Relaxed structures: amorphous SiO2/HfO2 with an oxide layer of 75% Ac and 25% Ti

Each slab has the added oxide between SiO2 below and HfO2 above. Learned potentials melted, quenched and relaxed it. DFT then relaxed only its middle, for up to 12 steps.

A slab (Ac6Hf24O109Si24Ti2), relaxed in r2SCAN:
165
Lattice="10.5 0 0 0 10.5 0 0 0 30" pbc="T T F"
O 4.544 0.043 5.547
O 7.251 0.693 5.463
O 0.292 7.362 5.494
O 1.915 9.595 5.619
O 9.718 9.804 5.579
O 3.735 7.748 5.688
O 5.562 2.706 5.937
O 0.119 4.393 5.912
Si 5.759 1.071 6.1
Si 0.486 8.895 6.064
Si 3.477 9.357 6.069
Si 8.717 0.44 6.195
O 9.642 1.796 6.194
O 4.323 5.068 6.194
Si 0.344 5.976 6.391
Si 3.5 6.407 6.65
Si 5.507 4.121 6.809
Si 10.071 3.192 6.906
O 6.832 5.11 6.941
O 1.92 6.02 6.868
O 9.479 6.137 7.32
O 5.866 0.78 7.697
O 8.721 3.647 7.671
O 0.529 8.757 7.698
O 3.595 9.379 7.698
O 8.28 10.356 7.667
Si 8.234 5.179 7.808
O 0.654 3.058 8.122
O 4.152 6.838 8.077
O 6.113 8.684 8.083
O 5.189 3.599 8.317
Si 6.819 10.139 8.35
Si 4.563 8.34 8.502
O 0.574 0.648 8.694
Si 0.458 9.596 9.07
O 7.953 5.615 9.341
Si 0.637 2.106 9.419
Si 4.567 4.14 9.725
O 3.195 4.903 9.922
O 1.846 9.211 9.894
O 6.73 10.461 9.92
O 4.307 8.393 10.096
O 9.897 8.909 10.093
O 1.965 2.289 10.299
O 9.864 2.389 10.343
O 3.736 0.402 10.48
O 5.64 5.146 10.472
O 4.594 2.805 10.656
Si 7.237 5.156 10.718
Si 3.192 9.43 10.758
Si 3.353 1.866 10.988
O 7.786 3.727 11.195
Si 6.917 0.048 11.514
Si 8.857 2.542 11.607
Si 0.095 8.467 11.554
O 1.055 7.15 11.674
O 8.088 1.113 11.759
Ac 3.312 6.362 11.806
O 7.359 6.297 11.877
O 7.129 8.991 11.933
O 3.191 8.96 12.279
O 0.515 9.831 12.262
O 5.699 0.437 12.52
O 9.356 7.812 12.451
O 3.141 1.865 12.605
Si 7.775 7.696 12.553
O 9.525 2.915 12.994
O 3.63 4.333 13.615
Si 3.675 2.757 13.909
Ac 1.955 10.303 14.003
Si 5.763 0.651 14.152
Ac 10.468 6.144 14.16
O 7.513 7.614 14.189
O 5.159 2.18 14.33
O 2.458 6.619 14.333
O 5.482 6.028 14.481
O 7.286 0.58 14.683
O 8.044 5.144 14.853
O 2.613 2.209 14.998
O 0.156 8.682 14.953
O 4.853 10.068 14.989
Si 6.953 6.276 15.071
Ac 8.658 2.775 15.228
Ti 3.76 5.758 15.175
O 0.247 4.128 15.272
O 2.464 9.28 16.21
Ac 8.185 9.32 16.182
O 0.082 1.737 16.356
Hf 1.535 3.239 16.426
O 3.241 4.512 16.378
O 10.385 6.734 16.582
O 6.946 6.815 16.623
O 4.129 7.057 16.649
Ti 0.863 8.366 16.595
Hf 4.364 9.021 16.746
O 8.225 1.204 17.363
O 10.313 9.554 17.394
O 6.184 9.69 17.717
O 2.044 1.88 17.932
O 1.115 4.611 18.008
Hf 10.418 0.966 18.242
O 8.621 4.763 18.402
Hf 10.357 6.064 18.544
O 1.445 7.448 18.536
O 5.52 4.714 18.571
Ac 3.226 5.639 18.604
Hf 7.068 6.07 18.583
O 3.713 9.276 18.605
O 8.709 7.362 18.688
Hf 7.005 0.756 18.862
O 5.06 1.622 19.053
O 8.857 10.336 19.343
Hf 3.071 1.492 19.512
O 1.311 0.152 19.606
O 10.07 2.382 19.573
O 6.46 7.551 19.825
O 7.281 2.414 20.05
O 3.5 3.378 20.146
Hf 5.552 3.457 20.138
Hf 1.819 8.781 20.114
Hf 8.898 3.764 20.197
Hf 8.506 8.656 20.229
Hf 4.966 8.862 20.192
O 10.246 5.269 20.541
O 3.489 7.505 20.504
O 10.425 8.333 20.539
O 7.021 4.97 20.628
O 6.731 10.072 20.617
O 3.53 10.37 20.773
O 1.691 3.854 22.308
O 5.191 3.852 22.306
O 8.688 3.855 22.309
O 1.692 9.105 22.305
O 5.189 9.101 22.306
O 8.688 9.104 22.303
O 1.691 1.131 22.501
O 5.19 1.128 22.501
O 8.689 1.13 22.5
O 1.689 6.38 22.499
O 5.19 6.377 22.5
O 8.689 6.379 22.5
Hf 3.439 0.014 22.792
Hf 6.939 0.014 22.791
Hf 10.44 0.017 22.788
Hf 3.438 5.263 22.789
Hf 6.939 5.263 22.791
Hf 10.439 5.265 22.792
Hf 1.691 2.6 23.892
Hf 5.191 2.599 23.89
Hf 8.69 2.599 23.891
Hf 1.691 7.85 23.888
Hf 5.19 7.847 23.89
Hf 8.69 7.85 23.887
O 3.44 1.45 24.318
O 6.94 1.45 24.317
O 10.44 1.452 24.316
O 3.441 3.891 24.262
O 6.937 3.89 24.264
O 10.44 3.893 24.264
O 3.439 6.699 24.314
O 6.94 6.7 24.316
O 10.44 6.702 24.315
O 3.439 9.14 24.264
O 6.94 9.141 24.262
O 10.439 9.143 24.257

A slab (Ac6Hf24O109Si24Ti2), relaxed in r2SCAN:
165
Lattice="10.5 0 0 0 10.5 0 0 0 30" pbc="T T F"
O 6.674 5.241 5.409
O 9.338 4.465 5.549
O 8.583 6.984 5.638
O 5.724 2.921 5.653
O 5.652 0.36 5.782
O 0.932 2.723 5.925
O 3.814 4.537 5.864
O 0.122 8.522 5.88
O 7.84 9.416 5.877
Si 8.158 5.497 6.038
O 5.369 8.294 6.029
O 1.144 0.239 6.123
Si 5.435 4.437 6.107
O 3.397 1.702 6.216
O 3.029 6.829 6.245
Si 9.041 8.372 6.294
Si 5.002 1.686 6.399
Si 6.322 9.556 6.443
Si 0.051 3.935 6.503
Si 1.845 1.586 6.626
O 1.177 5.092 6.725
Si 1.333 9.261 6.727
Si 2.759 5.348 6.826
O 2.973 9.179 6.77
Si 4.019 7.942 6.861
O 5.596 4.886 7.67
O 8.157 5.403 7.666
O 5.412 1.902 7.944
O 9.838 3.473 7.898
O 8.956 8.503 7.916
O 6.14 9.698 8.06
O 1.737 1.59 8.245
O 4.577 7.365 8.297
O 0.969 8.95 8.284
O 3.217 5.222 8.409
Si 8.679 4.283 8.716
Si 4.744 5.787 8.723
Si 5.603 0.525 8.896
Si 9.995 9.21 8.929
O 9.903 0.354 8.978
O 7.448 3.324 9.174
Si 0.786 1.14 9.469
O 4.199 0.179 9.554
O 6.712 0.956 10.042
O 9.129 4.961 10.143
O 5.195 5.64 10.234
O 0.096 2.315 10.361
Si 6.971 2.481 10.443
O 9.758 8.678 10.429
O 1.742 0.329 10.497
Si 3.255 10.243 10.819
O 3.224 8.681 11.037
O 5.68 3.136 11.138
O 8.302 2.818 11.53
Si 5.509 4.726 11.543
Si 8.551 4.646 11.62
Si 9.811 1.911 11.718
O 9.334 0.398 11.833
O 1.506 5.348 11.802
O 7.058 5.128 11.915
Si 9.497 9.253 11.941
O 3.869 0.521 12.124
O 8.04 8.72 12.453
O 4.413 4.982 12.644
Ac 2.997 7.119 12.718
O 9.435 4.905 12.895
O 0.178 8.862 12.943
O 0.059 2.501 12.968
Ti 0.926 4.517 13.159
O 5.941 9.97 13.51
Si 4.443 0.147 13.622
O 2.497 3.46 13.556
Si 7.027 8.742 13.747
O 6.299 7.259 13.779
O 3.38 9.561 14.219
O 1.365 6.006 14.304
O 4.413 1.661 14.365
Ti 4.049 3.564 14.495
O 5.638 4.676 14.796
Ac 1.472 1.532 14.892
Si 5.752 6.322 15.061
O 7.901 8.957 15.083
O 0.249 3.696 15.311
O 4.296 6.984 15.294
Ac 10.339 8.328 15.274
Ac 8.341 4.313 15.393
O 9.97 0.264 15.957
O 3.094 3.779 16.043
Hf 1.15 5.24 16.23
O 6.89 6.311 16.203
O 9.839 6.103 16.26
Hf 3.62 8.693 16.29
O 5.092 9.88 16.325
O 1.827 9.657 16.372
O 2.113 7.002 16.83
Ac 7.177 0.144 16.983
O 7.731 2.705 16.963
O 1.665 1.781 17.354
Hf 0.53 0.083 17.637
O 1.411 4.872 18.249
O 9.965 8.771 18.191
Ac 8.073 6.972 18.27
O 3.961 8.169 18.332
O 4.324 1.81 18.407
Hf 2.849 3.085 18.386
O 9.728 1.419 18.605
O 9.168 4.703 18.637
O 4.009 4.903 18.556
Hf 2.797 6.534 18.709
O 6.678 8.941 18.728
Hf 8.189 2.835 18.903
O 7.056 1.158 19.257
O 1.281 10.243 19.613
O 6.574 3.579 19.835
O 1.464 3.036 19.942
O 6.377 6.586 19.887
O 1.272 6.848 19.927
Hf 5.248 8.406 19.941
Hf 0.088 4.949 20.001
Hf 5.313 1.576 20.084
Hf 5.24 4.977 20.195
Hf 0.07 8.583 20.165
Hf 0.292 1.432 20.3
O 9.391 6.767 20.53
O 9.45 3.148 20.649
O 3.937 6.72 20.575
O 4.515 10.233 20.567
O 4.09 3.215 20.654
O 9.475 10.197 20.741
O 0.074 1.469 22.28
O 5.322 1.461 22.276
O 0.068 4.978 22.277
O 5.317 4.964 22.271
O 0.076 8.483 22.288
O 5.324 8.459 22.279
O 2.793 1.467 22.472
O 8.043 1.468 22.476
O 2.787 4.967 22.463
O 8.04 4.973 22.47
O 2.794 8.47 22.475
O 8.046 8.472 22.483
Hf 3.904 3.218 22.753
Hf 9.153 3.222 22.757
Hf 3.907 6.716 22.754
Hf 9.158 6.722 22.767
Hf 3.909 10.218 22.759
Hf 9.162 10.222 22.771
Hf 1.32 1.471 23.865
Hf 6.569 1.465 23.863
Hf 1.319 4.971 23.86
Hf 6.565 4.966 23.859
Hf 1.325 8.472 23.87
Hf 6.571 8.465 23.867
O 0.019 3.229 24.231
O 5.268 3.217 24.229
O 0.027 6.726 24.24
O 5.272 6.71 24.232
O 5.274 10.214 24.237
O 2.463 3.221 24.282
O 7.71 3.219 24.282
O 2.469 6.716 24.281
O 7.715 6.715 24.291
O 0.025 10.23 24.251
O 2.469 10.222 24.288
O 7.715 10.219 24.293

A slab (Ac6Hf24O109Si24Ti2), relaxed in r2SCAN:
165
Lattice="10.5 0 0 0 10.5 0 0 0 30" pbc="T T F"
O 9.456 5.36 5.497
O 6.75 5.894 5.519
O 4.896 7.964 5.493
O 4.37 0.25 5.793
O 0.571 7.324 5.793
O 1.628 4.806 5.879
O 2.514 9.02 5.895
O 4.18 5.397 5.951
Si 5.356 6.507 6.112
O 3.513 2.834 6.238
Si 0.357 5.767 6.232
Si 4.083 9.208 6.217
O 0.042 10.028 6.247
O 6.089 2.103 6.26
Si 8.049 5.33 6.324
Si 1.043 8.726 6.454
Si 4.574 1.642 6.611
Si 3.06 4.377 6.552
O 7.927 3.803 6.832
O 8.487 1.21 7.029
Si 7.349 2.369 7.241
Si 9.803 0.37 7.451
O 8.207 6.273 7.644
O 5.62 6.753 7.695
O 4.476 9.098 7.798
O 0.142 5.611 7.853
O 1.114 8.47 8.046
O 4.504 1.344 8.216
O 0.369 1.413 8.156
O 2.906 4.525 8.175
Si 4.758 7.742 8.632
O 9.441 9.755 8.58
O 6.78 2.412 8.777
Si 9.351 6.058 8.758
O 3.315 7.041 8.798
Si 0.017 8.71 9.204
Si 2.862 5.622 9.402
Si 5.526 1.674 9.511
O 9.598 7.437 9.522
Si 0.28 1.62 9.798
O 8.851 5.081 9.934
O 0.011 3.187 9.97
O 5.375 7.797 10.117
O 1.535 6.068 10.301
O 1.752 1.243 10.409
O 4.377 2.334 10.464
O 4.054 5.403 10.511
O 0.959 8.819 10.532
O 6.549 0.833 10.551
O 9.467 0.901 10.553
Si 9.376 3.909 10.882
Si 4.528 6.846 11.172
Si 8.002 1.302 11.303
Si 3.055 1.803 11.277
O 8.141 2.947 11.306
Si 1.59 7.445 11.266
O 3.188 7.699 11.527
O 2.414 3.135 12.047
O 10.281 4.266 12.204
O 3.553 0.705 12.323
O 5.423 6.507 12.412
O 0.896 7.453 12.691
O 7.832 0.779 12.821
Si 0.969 3.283 12.865
O 8.051 6.053 12.999
O 0.329 1.841 13.151
Si 6.639 6.545 13.501
Ac 1.704 10.139 13.562
Ac 5.839 10.104 14.025
O 6.691 8.023 14.146
O 1.333 4.124 14.171
O 3.792 8.765 14.197
Ac 10.088 6.091 14.26
O 5.981 5.402 14.541
Ac 3.76 3.842 14.605
Ac 9.074 1.973 15.044
O 2.917 1.502 15.052
O 8.212 4.217 15.42
O 3.061 6.235 15.401
Si 3.183 7.878 15.398
O 1.655 8.448 15.498
O 0.44 0.247 15.68
Si 6.764 4.751 15.859
O 7.265 0.57 16.032
O 9.464 7.922 16.035
O 5.718 3.597 16.311
O 0.299 5.489 16.464
Hf 1.821 1.647 16.72
O 4.069 8.177 16.738
O 2.695 3.634 16.848
O 6.871 6.086 16.846
O 10.447 2.578 17.049
Hf 0.36 9.12 17.015
Hf 1.983 5.598 17.147
Ti 8.308 7.41 17.337
O 6.754 8.504 17.296
Ti 5.296 7.221 17.666
Hf 7.286 10.352 17.873
O 3.056 0.903 18.03
O 1.458 7.728 18.014
O 4.582 5.622 18.227
O 9.035 9.116 18.242
O 0.662 0.291 18.274
Ac 4.665 2.74 18.523
O 8.911 6.384 18.627
O 5.575 0.376 18.712
O 8.513 1.079 19.017
Hf 10.172 2.255 18.984
O 1.772 5.468 19.124
O 5.328 7.779 19.388
O 1.682 2.49 19.512
O 6.794 4.338 19.707
Hf 1.981 0.299 19.948
Hf 1.691 7.474 20.017
O 3.111 9.116 20.007
O 9.988 3.865 20.091
Hf 8.552 5.302 20.229
Hf 5.253 5.697 20.242
O 0.49 9.102 20.327
O 7.176 9.662 20.328
Hf 5.088 9.758 20.31
Hf 9.181 9.985 20.295
O 3.843 4.023 20.407
Hf 1.889 4.191 20.549
O 3.774 1.006 20.749
O 10.485 1.072 20.77
O 0.082 6.465 20.856
O 3.424 6.58 20.857
O 7.056 6.551 20.886
O 1.813 5.212 22.409
O 5.32 5.213 22.411
O 8.814 5.209 22.412
O 1.813 10.462 22.409
O 5.323 10.462 22.41
O 8.814 10.46 22.413
O 1.812 2.485 22.601
O 5.315 2.487 22.603
O 8.812 2.485 22.609
O 1.815 7.736 22.601
O 5.317 7.737 22.604
O 8.815 7.735 22.607
Hf 0.062 1.37 22.895
Hf 3.565 1.373 22.892
Hf 7.064 1.369 22.898
Hf 0.064 6.621 22.894
Hf 3.565 6.623 22.892
Hf 7.066 6.62 22.896
Hf 1.814 3.957 23.99
Hf 5.315 3.956 23.993
Hf 8.813 3.956 23.996
Hf 1.816 9.206 23.991
Hf 5.318 9.206 23.993
Hf 8.817 9.205 23.995
O 0.065 2.808 24.42
O 3.563 2.809 24.416
O 7.061 2.806 24.423
O 0.063 5.248 24.367
O 3.563 5.249 24.362
O 7.064 5.247 24.37
O 0.068 8.058 24.419
O 3.566 8.059 24.418
O 7.066 8.055 24.422
O 0.065 10.498 24.368
O 3.566 10.499 24.361
O 7.065 10.496 24.371

A slab (Ac6Hf24O109Si24Ti2), relaxed in r2SCAN:
165
Lattice="10.5 0 0 0 10.5 0 0 0 30" pbc="T T F"
O 3.771 7.743 5.419
O 9.585 5.311 5.523
O 9.465 2.635 5.646
O 9.933 0.17 5.697
O 1.26 6.575 5.696
O 5.697 9.625 5.7
O 1.648 9.165 5.797
O 7.476 1.032 6.06
Si 2.315 7.725 6.116
O 9.752 8.157 6.076
O 6.062 6.858 6.191
Si 5.131 8.196 6.206
Si 10.224 6.617 6.261
Si 9.016 1.282 6.414
O 4.958 1.707 6.397
Si 0.182 9.459 6.413
Si 6.038 0.501 6.523
Si 9.757 3.975 6.451
O 5.662 4.224 6.765
O 0.708 3.971 7.168
Si 4.71 3.021 7.335
O 3.136 3.356 7.363
Si 5.891 5.716 7.365
O 8.655 4.036 7.64
O 2.402 7.455 7.726
O 9.818 6.382 7.832
O 4.741 8.423 7.777
O 9.345 1.273 8.034
O 0.458 9.829 7.989
O 6.136 0.165 8.082
Si 1.774 3.389 8.233
O 4.539 5.926 8.256
O 7.151 5.95 8.354
Si 8.667 5.42 8.473
Si 3.788 7.325 8.533
O 1.317 1.88 8.664
Si 0.189 0.711 8.823
O 5.104 2.772 8.879
Si 5.893 0.048 9.71
O 1.975 4.165 9.657
O 9.217 5.039 9.931
O 3.412 7.443 10.06
O 6.827 9.299 10.14
O 4.398 10.157 10.329
O 0.245 0.326 10.377
Si 5.279 2.816 10.496
O 6.215 1.429 10.555
O 7.686 6.848 10.868
O 3.694 2.566 11
Si 2.407 3.523 11.107
Ac 1.475 8.003 11.1
O 5.742 4.11 11.27
Si 8.792 5.717 11.331
Si 7.431 8.398 11.341
O 1.151 2.59 11.645
O 8.915 9.135 11.553
Si 0.961 0.997 11.703
O 2.364 0.238 11.855
Si 3.934 10.097 11.904
O 10.03 6.549 11.962
O 2.595 4.729 12.178
O 8.204 4.675 12.381
O 3.49 8.711 12.577
O 6.576 8.206 12.665
O 5.047 0.357 12.809
O 10.374 0.592 12.841
Si 9.219 9.891 12.962
Ac 5.995 5.8 13.126
O 7.895 0.24 13.33
O 1.651 6.974 13.254
Si 2.012 5.396 13.566
Si 6.356 0.603 13.744
O 9.818 8.771 13.927
O 0.563 4.799 13.958
Hf 10.013 6.748 14.111
O 6.452 2.147 14.162
Ac 8.985 3.255 14.335
O 8.274 5.985 14.628
O 3.205 5.541 14.652
Ac 2.795 8.358 15.081
O 6.071 10.278 15.14
O 5.23 7.681 15.406
O 5.641 4.766 15.574
O 0.657 7.057 15.714
O 2.411 0.178 15.753
O 10.39 2.028 16.011
Si 6.054 8.901 16.064
Ac 5.592 2.243 16.474
O 7.858 3.156 16.519
O 9.892 4.689 16.513
Ti 4.088 5.23 16.456
Ti 0.972 0.694 16.637
O 7.542 8.488 16.56
O 3.563 3.656 16.822
O 10.408 9.739 16.754
Ac 7.497 5.722 16.974
O 2.768 6.712 17.279
O 5.21 9.474 17.34
Hf 0.6 5.976 17.418
Hf 9.648 3.007 17.759
Hf 9.073 8.922 17.915
O 9.475 7.041 17.953
O 5.124 5.563 18.169
O 0.974 1.404 18.39
O 0.782 4.139 18.637
O 4.902 1.233 18.718
O 8.532 1.542 18.672
O 8.496 4.358 18.876
Hf 2.891 7.602 19.123
O 7.416 9.476 19.135
O 2.342 9.435 19.18
Hf 5.484 9.806 19.257
O 1.153 6.581 19.36
O 4.809 7.954 19.637
O 9.968 9.667 19.625
Hf 1.236 0.378 20.034
O 3.468 3.947 20.134
Hf 4.998 5.507 20.131
Hf 8.425 0.457 20.241
Hf 4.643 2.337 20.345
O 6.135 3.734 20.299
Hf 1.428 4.875 20.376
Hf 8.085 4.492 20.743
O 6.44 0.888 20.817
O 2.99 1.19 20.847
O 6.831 6.106 20.817
O 3.134 6.318 20.794
O 10.124 1.345 20.929
O 10.043 5.051 21.033
O 1.324 2.701 22.498
O 4.83 2.7 22.492
O 8.328 2.702 22.495
O 1.329 7.952 22.508
O 4.831 7.953 22.508
O 8.333 7.955 22.509
O 1.328 0.174 22.695
O 4.829 0.173 22.694
O 8.329 0.174 22.702
O 1.33 5.426 22.696
O 4.83 5.426 22.691
O 8.329 5.429 22.696
Hf 3.079 1.29 22.978
Hf 6.579 1.289 22.98
Hf 10.078 1.292 22.984
Hf 3.08 6.543 22.989
Hf 6.58 6.544 22.988
Hf 10.08 6.544 22.99
Hf 1.329 3.955 24.082
Hf 4.829 3.953 24.076
Hf 8.327 3.953 24.08
Hf 1.329 9.208 24.091
Hf 4.828 9.208 24.091
Hf 8.329 9.206 24.095
O 3.08 2.662 24.447
O 6.578 2.659 24.449
O 10.075 2.661 24.455
O 3.081 5.102 24.509
O 6.577 5.101 24.509
O 10.079 5.102 24.51
O 3.079 7.914 24.462
O 6.58 7.911 24.464
O 10.082 7.914 24.465
O 3.079 10.357 24.512
O 6.576 10.355 24.516
O 10.08 10.357 24.516

A slab (Ac6Hf24O109Si24Ti2), relaxed in r2SCAN:
165
Lattice="10.5 0 0 0 10.5 0 0 0 30" pbc="T T F"
O 0.125 0.099 5.38
O 0.422 7.996 5.437
O 2.744 9.601 5.587
O 8.546 9.056 5.683
O 8.246 1.367 5.804
Si 1.164 9.407 5.845
O 8.871 6.288 5.947
O 7.656 3.997 5.988
Si 9.131 0.048 6.086
Si 9.46 7.758 6.167
O 4.395 0.877 6.536
O 6.388 6.367 6.524
O 4.925 8.612 6.601
Si 7.702 5.45 6.723
Si 7.792 2.586 6.794
Si 3.871 9.848 6.771
O 3.899 6.18 7.244
O 3.931 3.467 7.348
Si 5.206 7.167 7.284
O 6.352 2.299 7.447
O 1.158 9.436 7.457
Si 4.771 2.083 7.58
O 9.299 10.493 7.716
O 9.624 7.905 7.803
O 8.867 2.793 8.005
Si 3.706 4.853 8.18
O 7.91 5.144 8.328
Si 10.282 9.322 8.263
O 3.472 9.816 8.359
O 5.641 7.363 8.849
O 2.251 5.004 8.878
O 4.45 1.598 9.093
Si 8.786 3.986 9.116
O 4.852 4.914 9.342
O 10.247 4.591 9.453
Si 3.911 0.164 9.646
Si 1.239 4.359 9.941
O 0.043 9.559 9.86
Si 5.084 6.381 10.027
O 1.54 2.799 10.189
O 7.987 3.485 10.391
O 4.99 9.856 10.505
O 2.76 0.626 10.662
O 3.636 6.805 10.662
O 1.193 7.649 11.077
O 6.14 6.237 11.233
Si 2.555 2.123 11.254
O 1.62 5.101 11.343
Si 0.441 9.039 11.352
Si 2.291 6.584 11.564
O 7.22 9.411 11.646
O 3.825 3.004 11.67
Ac 6.396 2.718 11.887
Si 5.644 9.634 11.972
O 9.608 8.887 12.25
O 1.403 9.839 12.412
O 8.636 0.946 12.639
O 5.085 8.225 12.616
O 1.746 1.954 12.692
Si 8.389 9.857 12.672
Si 5.801 6.735 12.753
O 5.556 0.43 12.913
O 2.541 6.578 13.142
Si 1.608 0.543 13.534
O 5.103 5.532 13.544
O 7.225 6.967 13.532
O 7.989 3.395 13.591
Ac 3.028 4.15 13.895
Ti 9.249 2.159 14.093
O 7.917 9.439 14.222
O 2.896 0.156 14.404
O 0.262 0.666 14.422
O 4.994 2.967 14.568
Si 7.225 8.052 14.747
O 0.086 3.444 14.832
Ac 2.323 8.253 14.933
O 5.716 8.258 15.275
O 8.403 1.464 15.43
Ac 6.753 4.473 15.45
Ac 5.601 0.776 15.482
O 8.126 7.398 15.892
O 0.117 7.827 15.93
Si 0.345 4.196 16.249
O 1.738 5.065 16.178
O 9.633 5.33 16.466
O 3.549 6.972 16.471
Ac 9.89 10.368 16.649
Si 9.494 6.956 16.659
O 6.535 2.565 16.938
O 1.742 9.601 16.993
O 6.426 6.002 17.292
Hf 5.314 7.747 17.305
O 6.397 9.616 17.33
O 0.491 3.124 17.451
Hf 2.497 6.026 17.973
O 9.242 7.421 18.217
O 3.927 8.774 18.539
O 0.592 0.676 18.649
O 8.434 0.714 18.643
O 3.064 0.856 18.686
O 2.844 4.131 18.669
O 4.33 6.228 18.748
Ti 1.997 9.525 18.75
Hf 7.192 2.513 18.78
O 8.341 4.239 18.752
O 1.491 7.58 18.771
Hf 1.77 2.405 18.938
O 6.383 7.777 19.168
Hf 6.893 5.747 19.291
Hf 6.891 9.783 19.317
O 5.888 1.104 19.415
O 5.861 3.911 19.427
O 0.455 5.495 19.719
Hf 10.226 7.382 19.994
O 0.339 9.314 20.09
Hf 4.191 0.599 20.349
Hf 9.749 0.629 20.267
Hf 9.614 4.173 20.332
Hf 4.148 4.528 20.305
Hf 4.463 7.726 20.346
O 0.39 2.543 20.374
O 8.322 2.431 20.71
O 3.243 2.534 20.699
O 8.511 6.046 20.657
O 2.945 9.498 20.742
O 5.492 9.52 20.734
O 8.342 9.622 20.721
O 2.995 6.137 20.821
O 5.625 6.005 20.852
O 4.232 0.769 22.403
O 9.484 0.77 22.414
O 4.232 4.276 22.408
O 9.483 4.273 22.415
O 4.231 7.769 22.405
O 9.484 7.767 22.414
O 1.705 0.769 22.601
O 6.957 0.77 22.604
O 1.702 4.273 22.595
O 6.958 4.271 22.605
O 1.702 7.767 22.601
O 6.956 7.771 22.607
Hf 2.821 2.522 22.882
Hf 8.074 2.52 22.895
Hf 2.822 6.02 22.887
Hf 8.074 6.022 22.898
Hf 2.82 9.518 22.884
Hf 8.072 9.521 22.897
Hf 0.239 0.769 23.995
Hf 5.482 0.769 23.989
Hf 0.24 4.269 23.996
Hf 5.486 4.271 23.992
Hf 0.237 7.768 23.999
Hf 5.482 7.77 23.993
O 1.387 2.522 24.412
O 4.189 2.521 24.357
O 6.631 2.52 24.416
O 9.444 2.52 24.369
O 1.386 6.015 24.419
O 4.188 6.029 24.366
O 6.63 6.019 24.42
O 9.441 6.026 24.375
O 1.387 9.517 24.418
O 4.189 9.522 24.358
O 6.631 9.521 24.42
O 9.445 9.522 24.368
